Relaxed structures: P-4m2 Ga2AsP(112) [zincblende (110)] on F-43m SiC(110)

1 cell of Ga2AsP(112) on 3 of SiC(110), with [1-10] along [1-1-2]; the film is strained by −3.7% and −4.0% in the plane and +2.5% along its normal. The learned potential PET-MAD placed the film on the substrate, for up to three pairs of terminations. DFT then relaxed up to 6 Å on each side of the interface, with the rest of the substrate held and the rest of the film rigid, and the same atoms of each slab alone.

The strained slab of P-4m2 Ga2AsP(112) [zincblende (110)] alone (12 As, 24 Ga and 12 P atoms), relaxed in r2SCAN+rVV10:
48
Lattice="3.0762 4.3503 0 -6.1523 4.3503 0 0 0 35.84" pbc="T T F"
As -0.7 2.8 6.541
P -3.677 4.975 6.662
Ga 1.55 2.626 7.259
Ga -1.481 4.904 7.302
Ga -1.274 1.983 8.81
Ga -4.322 4.07 8.751
As 2.525 4.057 8.896
P -0.516 6.228 8.93
P -0.536 2.954 10.861
As -3.644 5.117 10.858
Ga -1.27 5.148 10.88
Ga 1.78 3.028 10.954
Ga -1.26 1.907 12.853
Ga -4.363 4.119 12.943
P 2.552 4.065 12.902
As -0.547 6.222 12.896
As -0.555 2.965 14.905
Ga 1.808 3 14.862
P -3.609 5.158 14.911
Ga -1.295 5.212 14.953
Ga -4.352 4.093 16.871
As 2.513 4.058 16.914
P -0.54 6.251 16.921
Ga -1.303 1.955 16.962
P -0.548 2.994 18.93
As -3.647 5.151 18.924
Ga -1.284 5.186 18.881
Ga 1.766 3.048 18.971
Ga -1.292 1.929 20.89
P 2.52 4.087 20.939
As -0.579 6.244 20.933
Ga -4.394 4.141 20.981
As -0.586 2.987 22.942
Ga 1.776 3.022 22.899
P -3.64 5.181 22.948
Ga -1.326 5.234 22.99
Ga -4.372 4.103 24.892
Ga -1.349 1.937 24.956
As 2.483 4.04 24.969
P -0.586 6.248 24.981
P -0.588 2.999 26.906
As -3.649 5.156 26.938
Ga -1.268 5.213 27.028
Ga 1.719 3.048 27.075
Ga -1.515 1.647 28.538
Ga -4.671 3.765 28.576
P 2.36 3.951 29.167
As -0.683 6.051 29.284
